Relaxed point defects in MgIn2S4 (Fd-3m)

Each is one defect in a periodic cell, named by the atoms that it adds and removes. Nearby atoms may have rearranged, and its site needn't be the most stable one. Unless it was free, the lattice is the bulk crystal's, which may come from another functional.

F in place of one S atom (FIn16Mg8S31, charge +1), loosely relaxed in r2SCAN+rVV10:
56
Lattice="0 0 10.7641 0 -10.7641 0 10.7641 0 0" pbc="T T T"
S 7.987 -10.692 0.066
S 5.437 -8.146 0.111
S 2.619 -5.327 0.106
S 0.072 -2.774 0.07
Mg 6.709 -4.053 1.328
Mg 1.537 -9.222 1.543
S 5.437 -10.647 2.614
S 8.062 -8.142 2.615
S 0.107 -5.326 2.612
S 2.622 -2.712 2.622
F 2.645 -8.105 2.672
In 5.518 -8.08 2.678
S 5.236 -5.524 2.74
In 2.675 -5.266 2.671
In 10.762 -2.66 2.672
S 8.14 -2.624 2.748
In 8.106 -0.003 2.669
S 10.736 -0.031 2.758
Mg 4.056 -1.315 4.047
Mg 9.448 -6.707 4.052
S 5.237 -8.02 5.232
S 2.736 -5.529 5.229
S 10.687 -2.623 5.285
S 8.138 -0.072 5.285
S 2.619 -10.656 5.43
S 0.106 -8.147 5.432
In 5.371 -5.385 5.376
S 7.978 -5.321 5.438
S 5.437 -2.781 5.442
In 8.064 -2.695 5.372
In 10.756 -0.007 5.366
In 2.674 -8.09 5.482
Mg 6.708 -9.432 6.707
Mg 1.331 -4.052 6.706
S 0.071 -10.688 7.986
S 2.622 -8.135 8.044
S 5.44 -5.317 7.98
S 7.986 -2.769 7.99
In 2.672 -10.758 8.102
In 0.001 -8.086 8.1
S 8.141 -8.011 8.133
S 10.69 -5.474 8.136
In 8.067 -5.387 8.064
In 5.369 -2.691 8.068
S 2.746 -2.618 8.14
S 5.285 -0.069 8.138
Mg 4.055 -6.712 9.443
Mg 9.419 -1.346 9.414
S 10.74 -8.003 10.73
S 8.137 -5.475 10.687
S 5.286 -2.623 10.689
S 2.753 -0.022 10.733
In 8.109 -8.09 10.753
In 10.756 -5.395 10.754
In 2.674 -2.654 10.762
In 5.362 -0.004 10.756

F in place of one S atom (FIn16Mg8S31, charge -1), loosely relaxed in r2SCAN+rVV10:
56
Lattice="0 0 10.7641 0 -10.7641 0 10.7641 0 0" pbc="T T T"
In 5.372 -10.746 0.018
In 0.007 -5.399 0.016
In 2.687 -2.662 0.024
S 8.013 -10.691 0.072
In 8.047 -8.051 0.067
S 2.642 -5.357 0.079
S 0.086 -2.771 0.072
Mg 6.745 -3.948 1.347
Mg 1.368 -9.249 1.51
S 7.85 -8.121 2.644
S 0.112 -5.325 2.623
S 2.591 -2.773 2.625
S 5.475 -0.071 2.6
In 8.048 -10.697 2.712
In 4.912 -8.104 2.667
In 2.744 -5.412 2.662
In 0.004 -2.681 2.695
F 1.996 -7.976 2.772
S 5.324 -5.281 2.762
S 8.196 -2.592 2.784
S 10.682 -0.047 2.764
Mg 9.415 -6.793 3.973
Mg 4.07 -1.404 4.022
S 2.769 -5.518 5.244
In 5.451 -5.431 5.332
S 10.716 -2.614 5.319
S 8.152 -0.062 5.346
In 0.008 -10.749 5.363
S 2.642 -10.682 5.409
S 0.117 -8.143 5.437
In 2.75 -8.1 5.355
In 8.09 -2.683 5.392
S 5.329 -8.001 5.488
S 8.063 -5.312 5.452
S 5.466 -2.789 5.473
Mg 1.36 -4.063 6.702
Mg 6.747 -9.42 6.817
S 0.087 -10.692 7.991
S 2.591 -8.14 7.991
S 5.465 -5.29 7.974
S 8.019 -2.756 8.006
In 2.688 -10.741 8.104
In 0.003 -8.068 8.082
In 8.088 -5.371 8.081
In 5.371 -2.699 8.064
S 8.195 -7.979 8.173
S 10.714 -5.444 8.151
S 2.738 -2.612 8.152
S 5.288 -0.102 8.153
Mg 4.071 -6.743 9.359
Mg 9.44 -1.333 9.43
S 5.473 -8.164 10.697
S 10.68 -7.998 10.715
S 8.151 -5.417 10.702
S 5.287 -2.613 10.662
S 2.724 -0.009 10.757

F in place of one S atom (FIn16Mg8S31, charge -3), loosely relaxed in r2SCAN+rVV10:
56
Lattice="0 0 10.7641 0 -10.7641 0 10.7641 0 0" pbc="T T T"
In 0.001 -5.399 0.017
In 2.684 -2.673 0.025
In 5.368 -10.738 0.052
S 8.008 -10.688 0.091
In 8.016 -8.028 0.058
S 2.625 -5.332 0.07
S 0.058 -2.766 0.082
Mg 1.362 -9.195 1.384
Mg 6.691 -3.978 1.388
F 2.106 -7.647 2.145
S 7.907 -8.144 2.623
S 0.05 -5.321 2.644
S 2.571 -2.77 2.597
S 5.513 -0.22 2.636
In 8.087 -10.71 2.726
In 2.675 -5.428 2.681
In -0.001 -2.677 2.705
In 5.024 -8.219 2.841
S 5.26 -5.357 2.774
S 8.189 -2.598 2.757
S 10.744 -0.011 2.755
Mg 9.348 -6.792 4.032
Mg 4.048 -1.507 4.064
In 2.828 -8.235 5.002
S 2.769 -5.341 5.255
S 10.69 -2.601 5.32
In 0.031 -10.739 5.397
In 5.377 -5.447 5.391
In 8.086 -2.689 5.398
S 8.163 -0.091 5.353
S 10.704 -8.173 5.457
S 8.026 -5.284 5.463
S 5.489 -2.808 5.512
S 2.61 -0.215 5.528
S 5.561 -7.943 5.588
Mg 1.382 -3.979 6.706
Mg 6.835 -9.426 6.859
S 2.603 -8.14 7.933
S 0.065 -10.692 8.036
In 0.045 -8.029 8.024
S 8.02 -2.755 8.045
In 2.7 -10.695 8.103
In 8.066 -5.369 8.085
S 10.708 -5.392 8.143
S 5.444 -5.279 8.054
In 5.371 -2.693 8.105
S 8.204 -7.96 8.218
S 2.73 -2.583 8.213
S 5.328 -0.1 8.176
Mg 4.021 -6.799 9.368
Mg 9.425 -1.338 9.449
S 5.451 -8.169 10.725
S 10.645 -7.978 10.659
S 8.132 -5.385 10.714
S 5.307 -2.599 10.7
S 2.728 -0.005 10.757

F in place of one S atom (FIn16Mg8S31, charge -2, atomic moments summing to 0.6 μB), loosely relaxed in r2SCAN+rVV10:
56
Lattice="0 0 10.7641 0 -10.7641 0 10.7641 0 0" pbc="T T T"
In 10.752 -5.397 0.009
In 2.671 -2.676 0.012
In 5.356 -10.738 0.061
S 7.994 -10.681 0.093
S 5.397 -8.156 0.093
In 8.009 -8.035 0.053
S 2.613 -5.335 0.065
S 0.052 -2.763 0.075
Mg 1.372 -9.195 1.384
Mg 6.68 -4.016 1.394
F 2.099 -7.666 2.233
S 7.887 -8.139 2.636
S 0.029 -5.311 2.628
S 2.58 -2.784 2.6
In 8.084 -10.715 2.714
In 2.643 -5.424 2.667
In 10.752 -2.669 2.688
S 5.474 -0.102 2.662
S 10.729 -0.012 2.745
S 5.238 -5.437 2.772
S 8.16 -2.594 2.761
In 5.082 -8.2 2.914
Mg 9.372 -6.795 4.038
Mg 4.041 -1.484 4.056
In 2.872 -8.215 5.004
S 2.761 -5.426 5.247
S 10.701 -2.605 5.308
S 8.18 -0.081 5.336
In 0.038 -10.743 5.382
S 0.067 -8.164 5.41
In 5.376 -5.426 5.4
In 8.094 -2.691 5.396
S 8.028 -5.287 5.465
S 5.477 -2.806 5.5
S 2.634 -0.113 5.486
S 5.571 -7.957 5.585
Mg 1.384 -4.008 6.696
Mg 6.847 -9.459 6.864
S 2.627 -8.141 7.893
S 0.071 -10.676 8.017
In 0.054 -8.03 8.02
S 8.013 -2.757 8.032
In 2.696 -10.703 8.093
In 8.067 -5.375 8.083
S 10.702 -5.407 8.134
S 5.443 -5.285 8.051
In 5.377 -2.689 8.113
S 8.201 -7.968 8.208
S 2.741 -2.586 8.187
S 5.321 -0.085 8.2
Mg 4.022 -6.806 9.382
Mg 9.423 -1.323 9.439
S 10.65 -7.978 10.658
S 8.123 -5.408 10.715
S 5.291 -2.605 10.719
S 2.728 -0.001 10.739

F in place of one S atom (FIn16Mg8S31, charge +1), loosely relaxed in HSE06:
56
Lattice="0 0 10.7641 0 -10.7641 0 10.7641 0 0" pbc="T T T"
S 7.98 -10.686 0.074
S 5.445 -8.151 0.115
S 2.612 -5.319 0.111
S 0.076 -2.785 0.08
Mg 6.707 -4.052 1.325
Mg 1.527 -9.23 1.532
S 5.446 -10.646 2.607
S 8.073 -8.149 2.611
S 0.114 -5.314 2.606
S 2.611 -2.696 2.615
F 2.635 -8.108 2.665
In 5.535 -8.081 2.679
S 5.236 -5.531 2.743
In 2.68 -5.243 2.674
In 10.756 -2.654 2.678
In 8.109 -0.007 2.674
S 8.141 -2.623 2.758
S 10.728 -0.036 2.75
Mg 9.457 -6.706 4.053
Mg 4.055 -1.308 4.05
S 5.235 -8.016 5.228
S 2.742 -5.532 5.226
S 10.679 -2.626 5.285
S 8.135 -0.081 5.284
S 2.609 -10.65 5.443
S 0.112 -8.155 5.444
In 5.372 -5.386 5.374
S 7.973 -5.319 5.44
S 5.441 -2.786 5.443
In 8.063 -2.696 5.377
In 10.75 -0.012 5.354
In 2.677 -8.088 5.499
Mg 6.708 -9.431 6.709
Mg 1.332 -4.053 6.707
S 0.078 -10.679 7.973
S 5.439 -5.316 7.972
S 7.987 -2.769 7.989
In 2.678 -10.763 8.109
S 2.614 -8.143 8.051
In 10.762 -8.08 8.105
S 8.144 -7.999 8.137
S 10.678 -5.474 8.135
In 8.062 -5.38 8.062
In 5.377 -2.695 8.064
S 2.761 -2.618 8.141
S 5.287 -0.082 8.139
Mg 4.053 -6.712 9.449
Mg 9.425 -1.341 9.417
S 10.729 -8.008 10.724
S 8.138 -5.476 10.678
S 5.285 -2.619 10.678
S 2.753 -0.033 10.731
In 8.109 -8.087 10.752
In 10.753 -5.405 10.75
In 2.676 -2.653 10.759
In 5.357 -0.004 10.753

F in place of one S atom (FIn16Mg8S31, atomic moments summing to 0.6 μB), loosely relaxed in HSE06:
56
Lattice="0 0 10.7641 0 -10.7641 0 10.7641 0 0" pbc="T T T"
In 5.358 -10.757 0.008
S 7.979 -10.694 0.089
S 5.44 -8.149 0.13
S 2.613 -5.323 0.12
S 0.066 -2.782 0.093
Mg 6.704 -4.057 1.335
Mg 1.518 -9.231 1.447
F 2.678 -8.04 2.402
S 5.434 -10.653 2.632
S 8.071 -8.154 2.592
S 0.1 -5.324 2.624
S 2.609 -2.719 2.599
In 5.525 -8.082 2.71
In 2.673 -5.283 2.695
In 10.76 -2.653 2.688
S 8.141 -2.621 2.75
In 8.114 -0.006 2.683
S 10.741 -0.025 2.748
S 5.238 -5.53 2.755
Mg 9.415 -6.715 4.072
Mg 4.041 -1.354 4.067
S 2.754 -5.401 5.248
In 2.656 -8.112 5.322
S 5.365 -7.999 5.258
S 10.661 -2.624 5.286
S 8.136 -0.097 5.285
In 5.348 -5.405 5.416
In 8.057 -2.7 5.381
In 10.754 -0.008 5.374
S 10.741 -8.177 5.483
S 7.964 -5.304 5.46
S 5.454 -2.793 5.464
S 2.588 -0.024 5.485
Mg 6.752 -9.42 6.719
Mg 1.346 -4.004 6.715
S 0.069 -10.688 8.002
S 2.619 -8.146 7.991
S 5.442 -5.312 8.019
S 7.989 -2.77 8.01
In 2.688 -10.741 8.088
In 0.02 -8.071 8.084
In 8.069 -5.379 8.077
S 10.688 -5.45 8.145
In 5.379 -2.689 8.083
S 8.147 -7.991 8.171
S 2.767 -2.609 8.18
S 5.312 -0.075 8.154
Mg 4.019 -6.748 9.443
Mg 9.42 -1.343 9.433
S 10.719 -7.997 10.7
S 8.147 -5.466 10.694
S 5.297 -2.61 10.698
S 2.762 -0.038 10.708
In 8.096 -8.085 10.752
In 0 -5.399 10.763
In 2.677 -2.664 10.763

F in place of one S atom (FIn16Mg8S31, charge -1), loosely relaxed in HSE06:
56
Lattice="0 0 10.7641 0 -10.7641 0 10.7641 0 0" pbc="T T T"
In 5.387 -10.752 0.014
In 0.004 -5.393 0.013
In 2.691 -2.654 0.022
S 8.019 -10.691 0.072
In 8.051 -8.047 0.072
S 2.644 -5.352 0.09
S 0.095 -2.774 0.073
Mg 6.742 -3.944 1.355
Mg 1.327 -9.27 1.487
In 4.888 -8.122 2.65
S 7.873 -8.126 2.64
S 0.122 -5.307 2.612
S 2.579 -2.748 2.618
S 5.502 -0.107 2.582
In 8.054 -10.693 2.716
F 1.909 -7.988 2.749
In 2.743 -5.371 2.656
In 0.002 -2.682 2.697
S 5.301 -5.244 2.78
S 8.203 -2.592 2.793
S 10.675 -0.065 2.772
Mg 9.434 -6.794 3.971
Mg 4.08 -1.401 4.023
S 2.768 -5.539 5.222
In 5.456 -5.434 5.329
S 10.716 -2.613 5.318
In 0.004 -10.755 5.367
S 2.645 -10.671 5.416
In 2.751 -8.105 5.396
S 8.063 -5.314 5.449
In 8.088 -2.687 5.39
S 8.154 -0.068 5.353
S 0.127 -8.154 5.454
S 5.307 -7.983 5.528
S 5.47 -2.794 5.488
Mg 1.361 -4.065 6.701
Mg 6.745 -9.412 6.823
S 0.097 -10.689 7.986
S 2.579 -8.149 8.017
S 5.468 -5.276 7.97
S 8.018 -2.761 8.002
In 2.693 -10.745 8.115
In 0.001 -8.064 8.079
In 8.085 -5.373 8.076
In 5.378 -2.699 8.066
S 8.202 -7.97 8.173
S 10.714 -5.444 8.155
S 2.744 -2.612 8.155
S 5.285 -0.113 8.155
Mg 4.081 -6.743 9.363
Mg 9.441 -1.337 9.424
S 5.5 -8.183 10.663
S 10.672 -7.987 10.696
S 8.154 -5.41 10.695
S 5.283 -2.611 10.653
S 2.742 -0.017 10.75

F in place of one S atom (FIn16Mg8S31, charge -3), loosely relaxed in HSE06:
56
Lattice="0 0 10.7641 0 -10.7641 0 10.7641 0 0" pbc="T T T"
In 5.374 -10.742 0.048
In 0.003 -5.394 0.022
In 2.687 -2.673 0.024
S 8.011 -10.688 0.097
In 8.021 -8.028 0.056
S 2.622 -5.319 0.073
S 0.067 -2.766 0.089
Mg 1.367 -9.201 1.383
Mg 6.693 -3.964 1.392
F 2.103 -7.639 2.131
S 7.925 -8.153 2.609
S 0.056 -5.309 2.641
S 2.561 -2.772 2.583
S 5.526 -0.259 2.616
In 8.088 -10.711 2.727
In 2.677 -5.422 2.685
In 0 -2.672 2.705
In 5.025 -8.223 2.819
S 5.25 -5.318 2.783
S 8.206 -2.597 2.772
S 10.739 -0.017 2.764
Mg 9.345 -6.791 4.031
Mg 4.049 -1.522 4.064
In 2.806 -8.229 5.019
S 2.779 -5.299 5.252
S 10.668 -2.605 5.314
In 0.026 -10.744 5.402
In 5.372 -5.445 5.386
In 8.082 -2.692 5.401
S 8.161 -0.104 5.353
S 10.655 -8.193 5.483
S 8.024 -5.275 5.47
S 5.5 -2.812 5.52
S 2.592 -0.257 5.54
S 5.562 -7.933 5.588
Mg 1.38 -3.965 6.709
Mg 6.835 -9.414 6.861
S 2.587 -8.152 7.948
S 0.074 -10.686 8.036
In 0.04 -8.028 8.029
S 5.454 -5.267 8.049
S 8.016 -2.756 8.041
In 2.703 -10.702 8.103
In 8.067 -5.368 8.087
In 5.375 -2.692 8.102
S 8.214 -7.949 8.228
S 10.705 -5.393 8.153
S 2.743 -2.586 8.228
S 5.325 -0.109 8.176
Mg 4.021 -6.793 9.358
Mg 9.428 -1.334 9.449
S 5.472 -8.185 10.676
S 10.643 -7.971 10.655
S 8.139 -5.388 10.719
S 5.299 -2.602 10.684
S 2.74 -0.015 10.752

F in place of one S atom (FIn16Mg8S31, charge -2, atomic moments summing to 0.6 μB), loosely relaxed in HSE06:
56
Lattice="0 0 10.7641 0 -10.7641 0 10.7641 0 0" pbc="T T T"
In 10.751 -5.403 0.009
In 2.677 -2.674 0.009
In 5.353 -10.731 0.051
S 7.987 -10.682 0.092
S 5.416 -8.156 0.078
In 8.008 -8.036 0.06
S 2.606 -5.32 0.067
S 0.063 -2.774 0.079
Mg 1.361 -9.199 1.375
Mg 6.683 -4.008 1.393
F 2.098 -7.661 2.206
S 7.89 -8.14 2.634
S 0.042 -5.299 2.625
S 2.569 -2.781 2.586
S 5.486 -0.125 2.647
In 8.087 -10.709 2.714
In 2.652 -5.424 2.668
In 10.752 -2.668 2.69
S 10.727 -0.026 2.745
S 5.242 -5.426 2.776
S 8.169 -2.588 2.773
In 5.08 -8.208 2.912
Mg 9.374 -6.792 4.038
Mg 4.04 -1.491 4.058
In 2.873 -8.223 5.007
S 2.76 -5.41 5.244
S 10.693 -2.595 5.301
S 8.176 -0.101 5.338
In 0.034 -10.739 5.378
S 0.051 -8.167 5.432
In 5.367 -5.425 5.395
In 8.093 -2.698 5.401
S 8.014 -5.286 5.461
S 5.487 -2.806 5.513
S 2.624 -0.14 5.513
S 5.582 -7.942 5.587
Mg 1.379 -4.001 6.697
Mg 6.852 -9.451 6.867
S 2.619 -8.146 7.899
S 0.075 -10.674 8.009
In 0.058 -8.027 8.023
S 5.446 -5.278 8.044
S 8.007 -2.755 8.033
In 2.701 -10.701 8.109
In 8.063 -5.372 8.076
S 10.696 -5.405 8.142
In 5.377 -2.693 8.116
S 8.213 -7.961 8.222
S 2.748 -2.582 8.193
S 5.325 -0.103 8.19
Mg 4.021 -6.802 9.382
Mg 9.427 -1.324 9.441
S 10.636 -7.978 10.648
S 8.123 -5.409 10.705
S 5.291 -2.592 10.715
S 2.729 -0.02 10.752
